Relaxed structures from a DFT study of these cases:
- rutile TiO2 with 1 Ba for Ti and 2 F for O in 16 formula units; lowest arrangement found, stress-free
- anatase TiO2 with 1 Ba for Ti and 2 F for O in 16 formula units; lowest arrangement found, stress-free
- α-PbO2-type TiO2 with 1 Ba for Ti and 2 F for O in 16 formula units; lowest arrangement found, stress-free

They can include metastable forms, forms that only their symmetry keeps from distorting, and reference structures, such as a clean host or a free molecule. Many lattices were held, and may come from another functional. Learned potentials proposed many of the starting structures, and made any amorphous part.

A crystal, started in the rutile structure (1 Ba, 2 F, 30 O and 15 Ti atoms), loosely relaxed in PBEsol with the lattice free:
48
Lattice="4.624 4.5833 6.0268 4.5922 4.6423 -6.0478 -4.7796 4.7983 -6.0723" pbc="T T T"
Ti -0.128 9.357 -11.952
O 0.774 8.45 -10.669
O -1.576 7.923 -9.066
O 1.228 10.76 -9.084
Ti -0.112 9.394 -9.007
Ti 2.202 7.217 -7.566
O 0.784 8.435 -7.561
O 1.288 6.119 -6.151
Ti -0.036 4.858 -6.117
O -1.592 7.922 -6.079
O 3.128 7.934 -6.125
Ti -0.102 9.39 -6.072
O 1.227 10.757 -6.073
O -1.012 5.587 -4.594
Ti 2.37 6.823 -4.642
O 3.572 10.236 -4.567
O 0.9 3.753 -4.507
O 3.676 5.465 -4.502
O 5.493 8.343 -4.513
O 0.696 8.491 -4.533
O 3.243 7.934 -3.506
O 1.255 6.037 -3.422
Ti -0.136 4.826 -3.171
Ti -0.155 9.368 -3.191
Ti 4.379 9.361 -3.178
O -1.502 3.294 -2.964
O 5.899 10.693 -2.946
O -0.86 5.668 -1.552
O 0.379 8.73 -1.553
Ti 2.129 2.447 -1.49
O 0.899 3.821 -1.497
O 3.818 5.309 -1.513
Ti 6.794 7.069 -1.51
Ba 2.209 7.202 -1.484
O 5.381 8.263 -1.468
O 3.533 9.968 -1.535
Ti -0.138 4.78 -0.103
O 1.331 1.418 -0.008
O 7.741 7.804 -0.006
O 1.254 5.926 0.381
F 3.362 7.879 0.488
Ti 2.177 2.418 1.494
O 3.65 5.485 1.487
Ti 6.813 7.017 1.542
Ti 2.21 6.752 1.688
O 3.12 3.188 3.037
O 5.946 6.027 3.028
F 3.519 5.638 4.51

A crystal, started in the rutile structure (1 Ba, 2 F, 30 O and 15 Ti atoms), loosely relaxed in PBEsol with the lattice free:
48
Lattice="4.7616 4.7355 6.0756 4.7061 4.7033 -6.0085 -4.6458 4.588 -6.0509" pbc="T T T"
F -1.478 7.539 -9.05
O 1.853 10.864 -8.989
Ti 2.398 7.174 -7.441
O 1.018 8.366 -7.205
O 1.381 6.087 -6.102
O -1.375 7.772 -6.066
Ti 0.11 4.798 -6.023
O -3.241 5.951 -6.02
O 3.298 7.982 -6.037
O 1.575 10.751 -6.042
O 3.391 12.538 -5.954
Ti -0.051 9.149 -5.947
O 3.587 5.726 -5.051
O 0.958 3.702 -4.52
O -0.756 5.569 -4.493
Ti 2.466 7.131 -4.455
O 1.013 8.395 -4.458
O 5.73 8.472 -4.457
O 3.851 10.177 -4.475
O -1.532 3.25 -3.029
Ti 0.213 4.784 -3.008
Ba 4.55 4.916 -3.035
O 1.612 5.997 -3.04
O 3.405 7.743 -2.968
Ti 0.21 9.33 -2.991
Ti 4.864 9.512 -2.996
O 1.512 10.71 -2.99
O 6.132 10.885 -3.005
O 1.007 8.404 -1.561
O 0.975 3.704 -1.502
O -0.723 5.574 -1.518
Ti 7.104 7.174 -1.456
O 5.736 8.485 -1.479
O 3.847 10.18 -1.483
Ti 2.175 2.179 -1.34
Ti 2.497 7.124 -1.31
O 3.689 5.705 -0.968
Ti 9.263 9.435 -0.126
Ti 0.138 4.78 -0.013
O 1.438 6.102 0.045
O 3.298 7.98 0.097
F 1.045 8.308 1.172
Ti 6.939 6.957 1.449
O 3.836 5.641 1.628
Ti 2.573 6.99 1.631
Ti 2.481 2.511 1.663
O 3.376 3.378 3.038
O 3.821 5.632 4.447

A crystal, started in the rutile structure (1 Ba, 2 F, 30 O and 15 Ti atoms), loosely relaxed in PBEsol with the lattice free:
48
Lattice="4.6478 4.6154 6.0488 4.5985 4.6311 -6.0228 -4.73 4.7133 -6.0607" pbc="T T T"
O 0.888 8.443 -10.611
O -1.413 7.931 -9.045
Ti -0.021 9.223 -9.021
O 1.472 10.747 -9.026
Ti 2.224 6.797 -7.524
O 0.939 8.331 -7.541
O 1.358 6.052 -6.075
O 3.197 7.884 -6.096
Ti 0.042 9.198 -6.122
Ti 4.441 9.197 -6.059
O -1.396 7.927 -6.035
O 1.473 10.743 -6.04
O 3.193 12.614 -6.036
Ti 4.501 4.756 -5.9
Ti 2.207 7.099 -4.568
O 0.936 3.697 -4.506
O 3.807 5.547 -4.457
O -0.966 5.587 -4.542
O 5.529 8.296 -4.483
O 0.878 8.486 -4.475
O 3.682 10.183 -4.523
O 1.311 5.954 -3.499
O 3.256 7.914 -3.3
Ti -0.095 4.783 -3.163
Ti 4.475 9.298 -3.112
O -1.391 3.27 -2.917
O 6.04 10.674 -2.922
Ti 2.233 2.396 -1.491
O 4.08 5.411 -1.49
O -0.703 5.643 -1.5
Ti 6.895 7.022 -1.494
O 5.509 8.299 -1.464
F 0.818 8.755 -1.531
O 3.668 10.09 -1.514
O 1.041 3.849 -1.419
Ba 2.093 6.751 -1.421
Ti 4.554 9.276 -0.092
O 1.467 1.484 0.01
O 3.346 7.938 0.363
F 1.329 5.875 0.614
Ti 2.286 2.386 1.526
O 3.785 5.579 1.501
Ti 6.884 7.023 1.518
Ti 2.377 7.173 1.711
Ti 4.521 4.774 2.907
O 3.295 3.288 3.055
O 6.081 6.13 3.067
O 3.761 5.574 4.572

A crystal, started in the rutile structure (1 Ba, 2 F, 30 O and 15 Ti atoms), loosely relaxed in PBEsol with the lattice free:
48
Lattice="4.6952 4.6978 6.0355 4.6798 4.6408 -5.9797 -4.6809 4.6264 -5.9916" pbc="T T T"
O 0.898 8.306 -10.519
O -1.436 7.726 -8.953
Ti 0.009 9.253 -8.972
O 1.409 10.634 -8.989
Ti 2.346 7.093 -7.459
O 0.969 8.293 -7.478
Ti 4.653 4.747 -5.964
O 1.433 6.019 -6.043
O -1.425 7.757 -5.99
O 3.259 7.883 -6.021
O 1.405 10.658 -5.955
Ti -0.075 4.745 -5.886
Ti 0.018 9.276 -5.891
Ti 4.533 9.269 -5.855
Ti 2.152 6.886 -4.6
O -0.895 5.616 -4.466
O 0.91 8.318 -4.458
O 5.663 8.44 -4.482
O 3.822 10.229 -4.458
O 0.967 3.73 -4.434
O 3.731 5.485 -4.428
F 3.453 7.968 -3.557
O 1.367 5.968 -3.237
Ti 4.901 9.428 -2.965
O -1.412 3.263 -2.931
Ti 0.093 4.695 -2.855
O 6.155 10.727 -2.875
O 0.968 3.776 -1.464
O 3.88 5.26 -1.474
Ba 2.588 7.294 -1.498
O 5.486 8.319 -1.501
Ti 2.35 2.366 -1.404
O -0.831 5.588 -1.434
O 0.539 8.479 -1.446
O 3.726 10.061 -1.445
Ti 6.974 7.043 -1.347
O 1.37 1.385 -0.012
O 7.806 7.899 0.046
F 1.394 6.032 0.304
O 3.462 8.029 0.559
O 3.729 5.521 1.48
Ti 2.341 2.343 1.645
Ti 6.931 7.079 1.624
Ti 2.387 7.144 1.676
O 3.145 3.249 3.042
O 6.053 6.058 3.037
Ti 4.585 4.826 3.122
O 3.718 5.693 4.542

A crystal, started in the rutile structure (1 Ba, 2 F, 30 O and 15 Ti atoms), relaxed in PBEsol with the lattice free:
48
Lattice="4.7489 4.7289 6.0693 4.69 4.7044 -6.0052 -4.6494 4.6048 -6.0506" pbc="T T T"
Ba 0.28 9.132 -9.107
Ti 2.519 11.701 -7.512
Ti 2.478 7.152 -7.376
O 1.048 8.294 -7.033
Ti 0.144 4.785 -6.024
O 1.445 6.055 -6.02
O 3.339 7.96 -5.987
O 3.689 5.7 -4.853
Ti 2.288 11.52 -4.588
O 0.84 3.763 -4.504
O -0.869 5.64 -4.49
O 1.018 8.409 -4.454
O 5.647 8.585 -4.463
O 3.784 10.317 -4.495
Ti -2.138 7.073 -4.406
Ti 2.493 7.051 -4.395
F 2.936 3.195 -2.999
O -1.599 3.3 -3.02
Ti 0.183 4.757 -3.002
O 1.545 6.038 -3.015
O 3.359 7.854 -2.963
Ti 0.255 9.26 -3
O 6.083 10.952 -3.038
O 6.268 6.492 -2.939
Ti 4.863 9.528 -2.944
O 0.997 8.426 -1.557
O 0.85 3.754 -1.508
O -0.847 5.647 -1.519
O 5.665 8.62 -1.484
O 3.8 10.327 -1.476
Ti 2.56 7.059 -1.364
Ti 2.174 2.187 -1.343
O 3.777 5.67 -1.164
Ti 9.2 9.455 -0.123
O 1.388 1.418 0.046
O 3.184 3.287 -0.013
O 1.503 6.043 -0.004
O 6.157 6.211 0.004
Ti 4.574 4.602 0.094
Ti 0.17 4.757 0.052
O 3.343 7.939 0.053
O 7.937 8.035 0.096
F 1.082 8.233 0.941
O 3.843 5.647 1.616
Ti 2.601 6.963 1.585
O 3.376 3.379 3.032
O 6.131 6.142 3.063
O 3.81 5.645 4.461

A crystal, started in the rutile structure (1 Ba, 2 F, 30 O and 15 Ti atoms), relaxed in r2SCAN+rVV10 with the lattice free:
48
Lattice="4.7227 4.6886 6.0764 4.6802 4.6775 -6.0351 -4.6453 4.6003 -6.068" pbc="T T T"
Ba 0.263 9.027 -9.15
Ti 2.479 11.666 -7.573
Ti 2.477 7.116 -7.417
O 1.054 8.258 -7.059
Ti 0.127 4.764 -6.047
O 1.449 6.025 -6.033
O 3.331 7.929 -6.013
O 3.698 5.677 -4.86
O 0.83 3.742 -4.523
O -0.878 5.621 -4.511
O 0.995 8.363 -4.476
O 5.62 8.534 -4.491
O 3.765 10.283 -4.512
Ti -2.179 7.035 -4.448
Ti 2.478 7.004 -4.429
O 6.065 10.898 -3.062
F 2.867 3.205 -3.001
O -1.576 3.301 -3.028
Ti 0.155 4.727 -3.015
O 1.535 6.006 -3.026
O 6.239 6.422 -2.967
O 3.341 7.833 -2.985
Ti 0.231 9.197 -3.018
Ti 4.83 9.462 -2.982
O 0.972 8.377 -1.568
O 0.834 3.737 -1.507
O -0.856 5.632 -1.519
O 5.645 8.563 -1.505
O 3.779 10.287 -1.497
Ti 2.171 2.179 -1.357
Ti 2.548 7.015 -1.396
O 3.757 5.63 -1.2
Ti 9.17 9.393 -0.137
O 3.177 3.27 -0.014
Ti 0.141 4.745 0.036
O 1.497 6.015 0.006
O 6.118 6.157 -0.005
O 3.346 7.897 0.028
O 1.389 1.421 0.052
Ti 4.582 4.588 0.075
O 7.91 7.98 0.087
F 1.108 8.222 0.912
Ti 6.892 6.867 1.45
O 3.828 5.607 1.607
Ti 2.59 6.916 1.565
O 3.339 3.35 3.035
O 6.101 6.082 3.06
O 3.791 5.606 4.474

A crystal, started in the rutile structure (1 Ba, 2 F, 30 O and 15 Ti atoms), relaxed in LDA with the lattice free:
48
Lattice="4.6626 4.623 5.9989 4.632 4.6223 -5.975 -4.6086 4.5688 -5.9985" pbc="T T T"
Ba 0.256 8.905 -9.053
Ti 2.444 7.024 -7.362
O 1.04 8.165 -6.978
Ti 0.1 4.71 -5.967
O 1.439 5.96 -5.965
O 3.296 7.846 -5.951
O 3.673 5.612 -4.801
O 0.815 3.7 -4.472
O -0.88 5.571 -4.467
O 3.713 10.176 -4.466
Ti 2.442 6.911 -4.399
O 0.975 8.266 -4.44
O 5.556 8.431 -4.448
F 2.818 3.194 -2.965
O -1.557 3.289 -2.997
Ti 0.112 4.676 -2.972
O 1.511 5.95 -2.988
O 3.303 7.769 -2.962
Ti 0.212 9.099 -2.999
Ti 4.74 9.343 -2.954
O 5.999 10.781 -3.03
O 6.153 6.329 -2.949
O 0.952 8.281 -1.553
O 0.811 3.691 -1.493
O -0.861 5.582 -1.501
Ti 7.026 6.999 -1.506
O 5.58 8.456 -1.5
O 3.721 10.175 -1.492
Ti 2.507 6.924 -1.413
Ti 2.145 2.165 -1.347
O 3.716 5.558 -1.211
Ti 9.089 9.274 -0.156
O 3.135 3.232 -0.031
Ti 0.101 4.689 0.034
O 1.478 5.949 0.008
O 6.035 6.074 -0.026
O 3.311 7.812 0.012
O 1.368 1.403 0.065
Ti 4.544 4.541 0.07
O 7.82 7.878 0.089
F 1.1 8.141 0.887
Ti 6.806 6.795 1.417
Ti 2.54 6.828 1.521
Ti 2.408 2.407 1.585
O 3.788 5.537 1.586
O 3.291 3.307 2.997
O 6.037 6.002 3.014
O 3.75 5.537 4.409

A crystal, started in the columbite structure (1 Ba, 2 F, 30 O and 15 Ti atoms), loosely relaxed in PBEsol with the lattice free:
48
Lattice="4.7926 5.6391 0.0223 4.602 -5.4813 0.1334 -0.168 0.0999 -9.9649" pbc="T T T"
O 3.287 -3.154 -9.485
O 8.139 -0.411 -9.406
O 3.112 -0.269 -9.391
O 3.713 2.215 -9.158
Ti 2.213 -1.712 -8.642
Ti 4.385 -4.363 -8.521
Ti 7.152 -1.706 -8.533
Ti 4.954 1.054 -8.481
O 5.635 -0.671 -7.865
O 0.851 -0.642 -7.884
O 5.819 -3.464 -7.71
O 6.031 2.294 -7.745
O 3.287 -1.954 -7.047
O 3.418 3.511 -6.965
O 3.599 0.728 -6.939
O 8.203 0.845 -6.947
Ti 4.69 4.67 -6.291
Ti 4.498 -0.872 -6.204
Ti 2.232 1.779 -6.216
Ti 6.88 1.922 -6.027
O 5.87 -1.981 -5.402
O 0.972 0.684 -5.394
O 5.632 0.814 -5.407
O 5.904 3.559 -5.379
O 3.272 2.149 -4.55
O 3.186 -3.38 -4.523
O 3.515 -0.602 -4.536
O 8.232 -0.432 -4.52
Ti 6.929 -1.611 -3.887
Ti 2.198 -1.695 -3.781
Ti 4.396 -4.588 -3.679
Ti 4.508 1.039 -3.637
O 5.796 -0.432 -3.207
F 5.612 -3.187 -3.017
O 0.896 -0.56 -2.922
O 5.727 2.184 -2.838
O 2.918 -2.146 -2.232
F 3.41 3.782 -2.242
O 3.519 0.86 -2.026
O 8.272 0.919 -1.994
Ti 6.843 2.001 -1.335
Ti 4.815 4.786 -1.183
Ba 4.894 -1.394 -1.115
O 0.937 0.581 -0.374
Ti 2.73 1.207 -0.435
O 5.978 3.592 -0.371
O 5.932 0.855 -0.201
O 6.621 -2.576 -0.077

A crystal, started in the columbite structure (1 Ba, 2 F, 30 O and 15 Ti atoms), loosely relaxed in PBEsol with the lattice free:
48
Lattice="4.7757 5.5822 0.0601 4.6191 -5.4531 0.2001 -0.2789 0.1252 -10.1463" pbc="T T T"
O 8.016 -0.314 -9.53
O 3.098 -0.204 -9.5
O 3.365 -2.978 -9.429
O 3.637 2.273 -9.282
Ti 4.924 1.136 -8.653
Ti 4.43 -4.298 -8.632
Ti 7.096 -1.639 -8.64
Ti 2.396 -1.637 -8.501
O 0.812 -0.607 -8.04
O 5.599 -0.575 -7.932
O 5.826 -3.392 -7.778
O 6.025 2.342 -7.84
O 3.338 3.551 -7.084
O 3.304 -1.851 -6.979
O 3.579 0.837 -7.047
O 8.176 0.886 -6.986
Ti 2.299 1.922 -6.372
Ti 4.632 4.706 -6.422
Ti 4.66 -0.73 -6.191
Ti 6.873 1.974 -6.076
O 0.932 0.795 -5.537
O 5.585 0.867 -5.473
O 5.856 3.621 -5.463
O 5.847 -1.861 -5.42
O 3.137 -3.261 -4.587
O 3.462 -0.512 -4.565
O 8.202 -0.357 -4.555
O 3.206 2.211 -4.627
Ti 4.457 -4.462 -3.873
Ti 2.089 -1.593 -3.852
Ti 6.972 -1.507 -3.758
Ti 4.343 1.03 -3.661
O 5.747 -0.3 -3.198
F 5.564 -3.065 -3.072
O 0.816 -0.409 -3.058
O 5.633 2.302 -3.064
O 3.27 3.888 -2.302
O 2.774 -2.027 -2.231
O 3.493 0.906 -2.014
O 8.21 1.051 -1.969
Ti 6.628 2.029 -1.574
Ti 4.408 4.957 -1.399
Ba 4.874 -1.427 -1.12
F 5.629 3.506 -0.642
O 0.989 0.579 -0.364
Ti 2.727 1.205 -0.373
O 5.949 0.921 -0.212
O 6.64 -2.52 0.033

A crystal, started in the columbite structure (1 Ba, 2 F, 30 O and 15 Ti atoms), loosely relaxed in PBEsol with the lattice free:
48
Lattice="4.7828 5.6157 0.0311 4.6005 -5.464 0.1627 -0.2096 0.1173 -10.0609" pbc="T T T"
O 8.077 -0.358 -9.462
O 3.073 -0.228 -9.47
O 3.311 -3.03 -9.397
O 3.672 2.251 -9.22
Ti 1.996 -1.697 -8.967
Ti 4.402 -4.308 -8.57
Ti 7.125 -1.661 -8.575
Ti 4.918 1.088 -8.56
O 0.815 -0.622 -7.937
O 5.601 -0.627 -7.873
O 6.016 2.324 -7.795
O 5.807 -3.424 -7.714
F 3.314 -1.918 -6.95
O 3.58 0.781 -6.994
O 8.17 0.879 -6.958
O 3.378 3.521 -7
Ti 2.294 1.86 -6.288
Ti 4.663 4.688 -6.341
Ti 4.672 -0.764 -6.138
Ti 6.863 1.944 -6.059
O 5.852 -1.916 -5.394
O 0.952 0.741 -5.439
O 5.607 0.814 -5.443
O 5.887 3.583 -5.428
O 3.147 -3.332 -4.556
O 3.247 2.178 -4.575
O 3.487 -0.553 -4.548
O 8.223 -0.397 -4.522
Ti 4.452 -4.524 -3.786
Ti 2.153 -1.65 -3.807
Ti 7.006 -1.563 -3.719
Ti 4.403 1.013 -3.603
O 5.768 -0.358 -3.196
F 5.584 -3.125 -3.027
O 0.866 -0.482 -2.977
O 5.66 2.252 -2.916
O 2.871 -2.108 -2.249
O 3.34 3.829 -2.24
O 3.476 0.864 -2.015
O 8.243 0.979 -1.948
Ti 6.709 2.029 -1.439
Ti 4.508 4.891 -1.346
Ba 4.88 -1.402 -1.104
Ti 2.691 1.206 -0.389
O 5.962 3.569 -0.364
O 0.935 0.615 -0.336
O 5.92 0.869 -0.195
O 6.59 -2.535 0.027

A crystal, started in the columbite structure (1 Ba, 2 F, 30 O and 15 Ti atoms), relaxed in PBEsol with the lattice free:
48
Lattice="4.7406 5.4402 -0.0791 4.7286 -5.43 -0.2422 0.3463 -0.1459 -10.2132" pbc="T T T"
O 8.671 -0.758 -10.01
O 3.644 -3.482 -9.879
O 3.745 1.93 -9.835
O 3.914 -0.845 -9.728
Ti 4.957 -4.592 -9.26
Ti 7.354 -1.865 -9.223
Ti 2.563 -1.983 -8.985
Ti 5.04 0.839 -8.917
O 6.303 -3.508 -8.391
O 6.093 -0.783 -8.364
O 6.403 1.918 -8.301
O 1.295 -0.893 -8.222
O 8.81 0.538 -7.546
O 4.055 0.594 -7.385
O 3.693 3.238 -7.404
O 3.672 -2.124 -7.309
Ti 5.06 4.24 -6.682
Ti 5.151 -1.071 -6.59
Ti 2.55 1.58 -6.56
Ti 7.701 1.656 -6.634
O 6.452 0.409 -6.103
O 1.587 0.237 -5.94
O 6.326 -2.354 -5.838
O 5.948 2.829 -5.793
F 8.714 -1.028 -5.225
O 4.516 -0.471 -5.026
O 3.676 -3.571 -4.801
O 3.635 1.866 -4.785
Ti 5.42 1.218 -4.702
Ti 7.383 -2.177 -4.172
Ba 2.388 -1.087 -3.905
F 6.582 -0.536 -3.735
Ti 4.39 -3.896 -3.175
O 6.171 -3.24 -3.192
O 5.972 1.956 -3.1
O 0.427 -0.173 -2.752
O 3.523 3.232 -2.162
O 3.809 -2.329 -2.15
O 7.992 0.648 -1.983
O 3.374 0.39 -1.909
Ti 6.704 1.817 -1.374
Ti 4.498 4.562 -1.29
Ti 2.405 1.744 -1.183
Ti 4.476 -0.957 -1.046
O 6.047 -1.968 -0.635
O 6.006 3.491 -0.61
O 5.58 0.659 -0.55
O 0.93 0.799 -0.378

A crystal, started in the columbite structure (1 Ba, 2 F, 30 O and 15 Ti atoms), loosely relaxed in r2SCAN+rVV10 with the lattice free:
48
Lattice="4.7398 5.4446 -0.0737 4.7259 -5.433 -0.2398 0.3375 -0.1486 -10.2172" pbc="T T T"
O 8.658 -0.753 -10.007
O 3.643 -3.476 -9.881
O 3.742 1.939 -9.836
O 3.906 -0.838 -9.741
Ti 4.954 -4.587 -9.261
Ti 7.347 -1.86 -9.22
Ti 2.563 -1.975 -8.991
Ti 5.032 0.845 -8.918
O 6.289 -3.503 -8.389
O 6.088 -0.78 -8.359
O 6.389 1.927 -8.301
O 1.297 -0.886 -8.223
O 8.792 0.531 -7.55
O 4.045 0.586 -7.383
O 3.686 3.236 -7.401
O 3.667 -2.133 -7.31
Ti 5.053 4.237 -6.68
Ti 5.142 -1.077 -6.59
Ti 2.542 1.575 -6.558
Ti 7.687 1.649 -6.633
O 6.449 0.403 -6.082
O 1.567 0.243 -5.937
O 6.315 -2.358 -5.833
O 5.938 2.825 -5.794
F 8.698 -1.026 -5.216
O 4.506 -0.48 -5.024
O 3.676 -3.58 -4.808
O 3.621 1.861 -4.78
Ti 5.407 1.206 -4.686
Ti 7.372 -2.177 -4.169
Ba 2.377 -1.088 -3.904
F 6.549 -0.544 -3.703
Ti 4.389 -3.902 -3.183
O 6.173 -3.253 -3.19
O 5.957 1.957 -3.091
O 0.414 -0.177 -2.757
O 3.522 3.233 -2.16
O 3.811 -2.332 -2.148
O 7.985 0.65 -1.984
O 3.388 0.398 -1.916
Ti 6.705 1.816 -1.368
Ti 4.495 4.564 -1.284
Ti 2.414 1.744 -1.184
Ti 4.484 -0.959 -1.056
O 6.049 -1.968 -0.631
O 6.005 3.494 -0.608
O 5.588 0.661 -0.535
O 0.934 0.796 -0.383

A crystal, started in the columbite structure (1 Ba, 2 F, 30 O and 15 Ti atoms), loosely relaxed in LDA with the lattice free:
48
Lattice="4.7002 5.383 -0.0718 4.6793 -5.3654 -0.2439 0.3394 -0.1536 -10.1373" pbc="T T T"
O 8.585 -0.754 -9.93
O 3.598 -3.447 -9.804
O 3.701 1.908 -9.76
O 3.871 -0.824 -9.655
Ti 4.909 -4.553 -9.182
Ti 7.284 -1.862 -9.153
Ti 2.543 -1.967 -8.924
Ti 4.993 0.824 -8.857
O 6.242 -3.476 -8.33
O 6.027 -0.784 -8.303
O 1.273 -0.881 -8.166
O 6.341 1.894 -8.226
O 8.724 0.527 -7.487
O 3.632 -2.102 -7.265
O 4.017 0.574 -7.32
O 3.655 3.188 -7.338
Ti 7.612 1.644 -6.581
Ti 5.022 4.198 -6.624
Ti 5.096 -1.065 -6.547
Ti 2.545 1.562 -6.502
O 6.394 0.381 -6.064
O 1.566 0.222 -5.897
O 6.269 -2.334 -5.791
O 5.898 2.779 -5.743
F 8.632 -1.014 -5.182
O 4.474 -0.482 -4.976
O 3.622 -3.53 -4.769
O 3.609 1.835 -4.74
Ti 5.391 1.174 -4.648
Ti 7.323 -2.145 -4.15
Ba 2.361 -1.078 -3.877
F 6.528 -0.485 -3.724
Ti 4.338 -3.853 -3.153
O 6.096 -3.182 -3.169
O 5.915 1.951 -3.063
O 0.42 -0.174 -2.742
O 3.746 -2.314 -2.116
O 3.488 3.197 -2.149
O 7.908 0.631 -1.96
O 3.348 0.392 -1.907
Ti 6.653 1.817 -1.357
Ti 4.456 4.515 -1.27
Ti 2.367 1.741 -1.181
Ti 4.43 -0.931 -1.044
O 5.991 -1.944 -0.646
O 5.949 3.467 -0.59
O 5.526 0.662 -0.534
O 0.915 0.789 -0.386
